Relaxed structures: amorphous As5Te50S45

A learned potential made each cell by melting and quenching, and DFT then relaxed it at 0 K.

A cell of the glass, with its volume free (As4S44Te49), relaxed in r2SCAN+rVV10:
97
Lattice="14.4932 0 0 0 14.4932 0 0 0 14.4932" pbc="T T T"
Te 5.902 5.989 0.158
S 4.955 12.743 0.317
Te 8.553 5.333 0.396
Te 3.994 1.843 0.497
As 10.224 14.026 0.668
S 11.671 3.495 0.751
Te 1.479 11.755 0.838
S 8.855 12.158 0.763
Te 9.347 7.946 1.078
Te 5.67 10.459 1.148
S 0.467 9.467 1.152
S 2.125 4.791 1.308
As 2.402 8.288 1.406
Te 6.489 1.557 1.506
Te 12.554 6.66 1.671
Te 10.667 10.935 1.756
Te 2.413 0.166 2.151
S 13.143 0.203 2.315
Te 13.496 2.6 2.372
S 3.709 10.012 2.39
S 9.61 0.637 2.52
S 5.421 6.366 2.512
Te 0.435 5.642 2.886
S 6.287 8.12 3.125
S 8.299 7.845 3.452
S 3.837 3.229 3.845
Te 6.232 3.162 3.839
Te 14.11 10.311 3.949
S 6.745 12.537 3.912
Te 11.472 14.336 4.005
Te 9.111 4.924 4.092
Te 12.46 7.958 4.058
S 1.315 13.03 4.566
Te 3.258 1.055 4.688
S 6.024 10.945 5.017
S 9.89 2.885 5.108
S 6.614 14.103 5.228
Te 0.514 2.158 5.313
S 4.069 11.479 5.294
Te 12.301 3.491 5.44
S 11.068 11.396 5.492
Te 14.177 14.05 5.929
S 5.24 5.643 6.01
S 12.99 10.913 6.093
Te 2.658 8.641 6.459
Te 8.68 14.19 6.489
Te 8.905 6.21 6.56
Te 9.36 10.09 6.613
Te 5.2 7.813 7.06
S 4.665 2.383 7.281
Te 11.882 7.06 7.3
Te 4.247 12.722 7.453
As 4.253 4.373 7.728
S 1.452 7.046 7.913
Te 8.403 3.766 8.053
Te 12.458 4.002 8.195
Te 8.573 12.158 8.321
S 11.003 0.705 8.417
Te 14.128 8.527 8.617
Te 2.109 11.334 8.613
S 12.824 1.57 8.708
S 1.463 4.067 9.317
S 7.447 1.57 9.442
Te 6.576 5.355 9.408
Te 10.192 7.756 9.377
S 12.365 12.428 9.712
S 1.255 13.295 9.803
S 1.738 2.306 10.193
S 12.208 10.455 10.184
S 4.703 14.089 10.331
Te 4.338 9.229 10.453
Te 9.867 0.486 10.581
Te 2.579 5.883 10.751
Te 5.822 2.134 11.084
Te 10.706 5.691 11.183
Te 13.51 5.934 11.231
Te 6.169 12.458 11.302
S 11.825 13.49 11.354
Te 14.465 9.95 11.525
S 6.837 4.405 11.58
Te 14.274 1.878 11.684
S 6.151 8.194 11.794
S 9.023 9.974 11.773
Te 2.453 13.583 11.871
S 3.039 4.477 12.622
S 13.939 7.837 12.674
S 7.239 9.653 12.741
Te 3.04 10.387 12.717
Te 10.808 8.7 12.936
Te 11.183 2.319 13.222
Te 14.488 13.184 13.544
S 6.442 13.328 13.567
S 9.163 0.976 13.741
As 1.081 4.547 13.815
S 3.108 8.107 13.812
S 0.758 2.27 13.855
S 11.862 10.522 14.199

A cell of the glass, with its volume free (As6S45Te50), relaxed in r2SCAN+rVV10:
101
Lattice="14.636 0 0 0 14.636 0 0 0 14.636" pbc="T T T"
Te 8.5 12.937 -0.001
Te 13.736 14.549 0.018
S 11.554 7.078 0.398
S 5.627 11.404 0.539
Te 13.48 4.316 0.927
S 5.276 8.08 0.893
S 8.422 0.552 0.999
Te 14.611 9.866 1.218
As 5.971 3.524 1.514
Te 9.598 4.019 1.543
Te 6.117 0.907 1.62
S 3.731 3.285 1.608
As 4.201 10.011 1.626
S 0.41 2.808 2.004
S 2.381 12.601 2.231
Te 10.419 8.254 2.307
Te 14.43 12.367 2.332
Te 11.435 2.177 2.577
S 5.271 6.878 2.553
Te 11.373 11.772 2.713
Te 14.063 6.257 2.845
S 2.603 14.501 2.921
S 3.336 6.392 3.036
Te 7.451 10.808 3.272
Te 9.438 5.887 3.551
S 5.126 10.173 3.692
Te 9.759 0.513 4.026
As 14.553 2.854 4.252
S 8.713 9.249 4.427
S 13.229 4.705 4.476
Te 1.21 9.589 4.567
S 1.93 3.777 4.723
S 1.88 14.611 4.843
S 7.264 3.683 4.974
Te 2.806 7.425 5.205
Te 13.313 8.435 5.158
S 6.889 12.379 5.214
S 12.916 13.881 5.324
Te 12.084 11.577 5.375
S 6.517 5.385 5.7
S 11.284 0.29 5.935
S 4.808 1.099 6.094
As 3.625 13.726 6.068
S 8.547 12.863 6.165
S 4.758 4.947 6.633
Te 10.431 7.583 6.679
Te 8.694 2.7 6.956
Te 2.127 3.186 7.045
Te 6.973 8.909 7.313
Te 10.83 4.961 7.403
Te 13.184 2.447 7.471
Te 13.919 7.689 7.864
S 2.316 13.978 7.905
S 0.16 4.238 7.965
Te 6.189 0.975 8.062
S 1.465 8.535 8.058
Te 8.922 11.268 8.219
Te 0.354 11.399 8.187
S 5.292 12.259 8.156
Te 4.71 9.764 8.622
Te 8.076 4.699 8.692
S 13.934 13.581 8.794
S 10.075 13.36 9.046
Te 5.413 3.623 9.244
Te 12.666 10.114 9.184
Te 3.669 6.934 9.54
As 3.863 13.291 9.514
Te 8.693 8.287 9.566
Te 12.784 1.869 10.137
S 10.291 2.224 10.24
Te 1.462 1.858 10.271
Te 12.126 12.928 10.254
S 5.71 5.955 10.466
Te 2.345 11.255 10.575
S 11.754 7.349 11.148
S 6.607 13.112 11.247
S 6.099 2.297 11.386
Te 13.899 6.231 11.373
Te 7.019 9.055 11.608
Te 10.244 5.534 11.778
S 2.263 0.287 11.869
Te 9.662 0.581 11.851
Te 8.577 11.368 11.946
S 1.129 3.606 11.98
Te 3.885 7.319 12.338
S 4.247 11.073 12.293
S 7.251 3.392 12.635
Te 0.507 13.07 12.658
S 2.98 3.762 12.778
S 6.106 13.972 12.948
S 2.029 8.679 13.051
S 12.709 1.805 13.288
Te 13.648 10.475 13.273
S 10.711 1.737 13.715
Te 0.481 6.91 13.736
S 9.858 10.284 13.846
As 4.234 12.64 13.826
S 6.097 4.436 13.969
Te 11.453 12.166 14.033
Te 9.358 6.709 14.092
Te 3.131 1.887 14.328

A cell of the glass, with its volume free (As4S45Te50), relaxed in r2SCAN+rVV10:
99
Lattice="14.4902 0 0 0 14.4902 0 0 0 14.4902" pbc="T T T"
Te 1.011 13.923 0.152
Te 2.641 6.944 0.259
S 9.568 9.336 0.438
S 12.834 11.18 0.502
S 9.972 5.64 0.782
S 5.169 9.898 0.859
S 5.264 11.929 0.882
Te 5.298 6.323 0.969
S 11.988 5.226 1.137
Te 12.278 8.962 1.147
Te 8.726 3.709 1.499
Te 2.811 9.395 1.581
Te 0.888 2.966 1.65
S 0.049 8.232 2.092
Te 11.721 0.15 2.157
Te 9.534 11.723 2.292
Te 0.012 12.07 2.441
S 4.242 3.306 2.712
S 4.133 14.462 2.917
S 1.284 4.862 2.973
S 7.749 10.344 3.415
Te 7.433 6.883 3.486
Te 7.818 0.618 3.614
S 3.393 4.89 3.594
Te 11.635 2.45 3.652
S 7.852 4.597 3.732
Te 10.1 7.828 4.013
S 9.443 13.409 4.098
As 3.543 1.744 4.235
S 10.98 5.654 4.193
Te 5.734 13.118 4.203
S 0.735 13.664 4.237
Te 13.869 7.689 4.332
Te 12.523 11.01 4.372
S 3.654 11.402 4.58
S 4.496 9.707 5.281
S 8.257 10.254 5.375
S 5.373 2.04 5.547
Te 13.686 2.333 5.589
Te 12.856 13.714 5.563
Te 0.14 9.875 5.795
S 2.145 6.766 6.085
As 10.696 4.781 6.273
S 7.178 11.715 6.381
S 0.829 5.222 6.55
S 3.993 6.183 6.699
Te 1.925 13.487 6.675
Te 5.086 14.476 6.701
S 8.649 5.139 7.054
S 10.212 1.265 7.169
Te 10.683 12.931 7.446
S 14.107 12.971 7.45
S 11.622 6.449 7.512
Te 5.403 10.213 7.482
Te 2.067 2.141 7.907
S 11.371 10.546 7.894
Te 12.108 2.47 8.125
S 8.627 8.189 8.139
Te 8.079 2.219 8.689
Te 14.41 5.248 8.816
Te 3.939 7.51 8.828
As 9.783 6.383 8.889
S 1.552 10.527 8.996
S 2.33 0.026 9.068
Te 9.435 10.138 9.292
S 13.272 1.15 9.545
S 5.72 2.728 9.618
S 5.934 6.487 9.58
Te 7.883 14.056 9.614
Te 14.312 8.933 9.855
Te 2.026 3.922 10.043
S 11.548 7.464 10.513
Te 10.514 13.33 10.528
S 6.365 10.159 10.756
Te 2.654 11.386 10.936
Te 5.381 4.491 11.191
S 13.202 12.623 11.157
Te 4.171 9.137 11.61
Te 10.618 3.148 11.696
Te 1.22 14.447 11.772
S 3.379 1.126 11.943
Te 13.315 3.714 11.963
Te 1.363 7.7 12.031
Te 5.84 13.565 12.04
Te 13.511 10.521 12.105
S 7.114 11.441 12.146
Te 7.938 5.216 12.16
S 10.583 7.548 12.254
Te 10.056 9.943 12.691
Te 9.901 13.241 13.348
Te 8.114 0.825 13.418
Te 6.781 7.388 13.43
S 5.482 2.939 13.55
Te 13.293 5.933 13.697
S 10.168 2.341 13.94
S 4.189 12.784 13.867
S 1.934 3.505 14.014
As 3.626 1.9 14.097
Te 13.082 0.759 14.315

A cell of the glass, with its volume free (As6S45Te50), relaxed in r2SCAN+rVV10:
101
Lattice="14.6557 0 0 0 14.6557 0 0 0 14.6557" pbc="T T T"
Te 5.757 12.194 0.199
S 7.684 13.816 0.435
Te 11.793 10.806 0.525
S 0.441 2.243 0.833
S 7.422 2.615 1.153
S 2.275 9.837 1.249
S 8.032 9.324 1.404
As 5.497 1.433 1.5
S 3.851 13.007 1.486
Te 11.8 8.332 1.75
Te 10.189 4.266 1.926
Te 5.655 8.275 1.853
S 3.653 6.539 2.049
S 4.065 3.044 2.135
As 3.432 11.133 2.767
Te 6.693 5.737 2.923
Te 8.252 11.148 2.903
Te 9.919 0.558 3.128
Te 12.674 0.696 3.116
Te 12.681 4.497 3.072
Te 0.289 7.104 3.367
S 14.526 10.821 3.358
S 6.38 0.66 3.515
S 9 5.877 3.458
Te 2.808 1.516 3.694
S 10.39 10.487 3.854
S 1.525 11.862 3.912
As 3.648 6.143 4.261
S 12.938 2.576 4.582
S 1.498 5.439 4.581
S 3.411 8.379 4.735
Te 6.705 2.537 4.894
S 9.345 13.777 5.021
Te 13.857 8.848 5.229
Te 5.115 12.319 5.236
Te 6.652 10.04 5.325
Te 12.707 12.814 5.379
Te 4.05 2.669 5.844
As 9.871 10.728 6.073
Te 1.445 14.305 6.053
Te 10.421 4.664 6.517
S 12.82 5.226 6.527
S 9.665 8.512 6.495
S 6.403 6.316 6.633
S 3.114 8.353 6.734
S 12.026 10.984 6.864
S 12.358 14.553 6.92
Te 9.921 0.435 6.966
S 13.419 7.06 7.085
Te 3.131 12.285 7.461
S 1.718 1.304 7.836
Te 5.379 8.387 7.756
S 6.712 14.246 7.802
S 6.954 5.19 8.23
S 5.867 3.463 8.264
Te 4.683 0.202 8.669
As 10.037 8.984 8.696
Te 7.542 11.686 8.732
Te 1.825 4.879 8.917
Te 13.601 2.97 9.096
Te 10.192 3.806 9.137
Te 14.599 9.446 9.078
S 14.56 12.022 9.091
S 11.394 1.713 9.216
S 10.302 6.85 9.332
S 0.408 1.069 9.412
S 7.964 9.287 9.521
Te 4.949 10.977 9.495
S 2.081 9.168 9.746
S 1.699 12.628 9.666
Te 3.941 3.434 9.892
Te 10.908 13.096 10.55
S 13.678 7.371 10.643
Te 5.471 5.822 11.305
S 10.938 10.784 11.311
Te 11.463 7.269 11.424
Te 7.85 13.648 11.447
Te 4.895 13.577 11.467
Te 1.572 5.938 11.73
Te 13.163 13.943 12.029
Te 7.991 3.883 12.072
S 10.47 3.43 12.372
Te 14.296 3.958 12.43
S 2.46 1.161 12.454
Te 7.495 7.344 12.586
S 6.465 9.516 12.657
S 4.478 0.987 12.822
S 0.592 9.428 13.092
S 1.953 12.233 13.082
Te 3.713 4.828 13.291
Te 9.707 10.569 13.384
S 7.761 0.402 13.455
Te 4.402 9.403 14.022
Te 1.175 14.636 14.107
Te 11.773 2.604 14.195
Te 11.756 14.454 14.297
Te 0.677 7.392 14.399
Te 12.684 6.558 14.494
S 0.956 3.961 14.603
Te 7.08 4.72 14.642
As 0.815 11.13 14.607

A cell of the glass, with its volume free (As4S45Te50), relaxed in r2SCAN+rVV10:
99
Lattice="14.6721 0 0 0 14.6721 0 0 0 14.6721" pbc="T T T"
S 6.673 3.342 0.126
S 13.07 6.465 0.469
Te 12.147 13.458 0.64
Te 4.576 2.278 0.788
Te 1.599 11.464 0.763
Te 10.566 11.214 1.232
S 5.602 0.14 1.351
S 12.256 7.992 1.512
Te 1.61 0.766 1.659
Te 12.636 4.348 1.762
Te 5.014 6.498 1.779
Te 9.914 7.064 1.896
S 8.606 8.898 2.013
Te 7.167 4.662 2.212
Te 8.612 12.734 2.331
Te 1.056 8.014 2.484
Te 2.288 4.212 3.059
S 5.095 12.16 3.207
Te 12.082 1.103 3.297
S 1.177 2.16 3.637
S 3.281 13.006 3.628
Te 8.516 1.759 3.788
Te 0.218 5.887 4.031
Te 5.367 9.829 4.058
S 11.61 13.485 4.216
Te 1.816 9.905 4.281
S 10.447 6.643 4.419
S 14.407 11.185 4.549
S 9.687 13.066 4.544
S 4.285 6.255 4.622
Te 5.096 3.831 4.824
S 6.443 1.297 4.945
S 12.153 7.564 4.949
S 3.6 14.321 5.197
Te 7.64 5.401 5.339
S 9.185 3.377 5.4
Te 12.284 2.712 5.548
S 5.752 7.362 5.479
As 11.408 9.72 5.503
S 13.479 10.419 6.212
S 6.361 10.631 6.182
S 14.076 1.527 6.61
Te 2.023 13.911 6.958
Te 7.056 14.392 6.958
Te 1.387 4.092 7.188
Te 3.918 3.016 7.305
Te 1.867 6.805 7.436
S 10.911 0.104 7.581
S 10.773 9.386 7.603
Te 13.076 6.21 7.825
S 5.443 9.829 7.811
S 1.924 10.48 7.846
Te 10.75 12.009 7.785
As 13.066 14.569 7.928
S 10.671 5.579 8.056
S 3.171 12.106 8.11
S 5.645 6.095 8.423
Te 8.41 1.439 8.622
Te 6.902 8.111 8.753
Te 8.151 12.022 8.78
S 6.424 2.731 9.333
S 1.072 10.01 9.619
S 13.665 4.802 9.679
Te 13.823 11.565 9.741
S 2.365 7.151 9.771
S 13.314 0.798 10.03
Te 10.207 6.685 10.132
Te 0.911 0.031 10.245
Te 2.446 2.42 10.387
Te 4.288 5.759 10.39
S 4.352 13.835 10.575
Te 8.588 13.656 10.945
Te 11.299 9.813 11.317
S 5.977 10.647 11.387
Te 9.198 4.28 11.575
Te 6.429 3.075 11.699
Te 12.841 5.837 11.745
Te 13.624 8.533 12.104
Te 3.989 11.915 12.11
Te 4.187 1.006 12.174
S 0.665 5.258 12.409
S 8.12 8.54 12.483
S 9.147 11.795 12.464
Te 13.502 11.9 12.494
S 2.175 8.215 12.957
S 10.049 8.487 13.068
As 7.312 10.627 13.178
Te 1.251 13.235 13.274
S 10.906 14.421 13.456
S 3.659 5.115 13.578
S 13.514 1.578 13.703
S 9.352 5.037 13.772
S 5.125 6.474 13.952
Te 6.699 14.151 13.977
Te 11.625 3.268 14.101
As 1.682 6.296 14.107
Te 9.115 1.168 14.229
Te 0.919 2.529 14.342
Te 3.422 9.624 14.482

A cell of the glass, with its volume free (As6S45Te50), relaxed in r2SCAN+rVV10:
101
Lattice="14.6921 0 0 0 14.6921 0 0 0 14.6921" pbc="T T T"
S 6.266 5.973 0.078
S 3.514 13.647 0.308
S 6.696 13.809 0.495
S 11.113 2.191 0.61
S 14.201 5.431 0.654
Te 1.917 9.352 0.732
S 11.81 11.252 0.747
Te 3.964 7.342 0.803
Te 0.125 1.212 0.947
As 10.781 9.263 0.863
S 8.411 0.045 1.04
As 4.973 0.652 1.072
S 2.571 2.553 1.255
Te 8.004 7.634 1.392
Te 6.569 4.073 1.631
Te 5.998 9.511 1.622
Te 12.317 14.641 1.57
S 12.464 7.969 1.793
S 2.297 13.278 1.882
S 10.101 3.163 2.05
Te 11.155 5.514 2.091
S 9.508 9.298 2.697
Te 13.067 11.951 2.791
S 4.737 0.241 3.245
S 0.117 1.795 3.305
As 2.193 2.667 3.436
S 1.64 4.988 3.464
Te 2.145 9.721 3.521
Te 3.711 12.054 3.485
S 5.57 5.075 3.634
Te 7.424 14.322 4.244
Te 6.616 2.306 4.299
S 14.538 7.361 4.348
Te 10.715 12.096 4.396
S 0.18 13.465 4.422
S 12.919 4.438 4.767
Te 10.203 0.106 4.927
Te 7.247 6.382 4.892
Te 4.953 8.05 4.861
As 0.327 5.299 5.244
Te 9.018 3.333 5.361
S 12.869 7.952 5.359
Te 7.412 11.143 5.71
Te 1.139 12.23 6.116
Te 13.255 0.874 6.499
Te 13.433 10.053 6.538
S 0.86 1.624 6.617
Te 6.007 13.418 6.653
S 4.165 1.009 6.858
Te 12.418 3.513 6.919
S 4.238 4.53 7.174
S 9.547 6.932 7.228
Te 5.199 9.343 7.274
Te 9.502 10.822 7.438
Te 2.53 6.207 7.636
Te 2.256 14.534 7.708
S 14.38 12.699 7.912
Te 8.066 3.446 7.98
Te 7.213 6.065 8.175
Te 0.61 9.003 8.287
S 10.773 7.936 8.399
S 9.464 0.298 8.505
S 3.858 7.782 8.839
Te 4.215 2.784 8.9
Te 4.074 11.984 8.856
S 11.11 13.903 9.019
Te 12.553 6.362 9.308
S 8.073 10.188 9.348
Te 12.846 0.804 9.64
S 13.691 8.376 9.975
S 8.369 0.738 10.208
Te 10.805 3.476 10.372
S 7.115 13.824 10.496
S 14.579 4.484 10.629
S 4.331 4.781 10.592
As 9.429 11.289 10.785
Te 7.245 5.076 10.937
S 9.661 5.554 11.088
Te 3.936 12.717 11.533
Te 1.233 13.338 11.504
Te 0.879 6.536 11.838
S 7.934 12.645 11.928
Te 4.266 1.37 12.031
S 12.908 11.574 11.971
Te 12.92 3.678 12.203
Te 1.433 1.34 12.28
S 4.298 3.82 12.417
Te 12.572 0.477 12.515
S 2.262 8.909 12.536
S 9.502 9.853 12.513
Te 7.202 8.976 12.588
S 11.508 12.924 12.57
Te 4.248 7.657 12.736
S 11.849 7.134 13.161
Te 0.033 11.768 13.538
S 7.723 3.026 13.601
Te 9.195 1.283 13.702
Te 1.608 5.047 14.081
Te 10.219 5.602 14.094
S 6.181 10.55 14.073
As 13.63 7.451 14.531
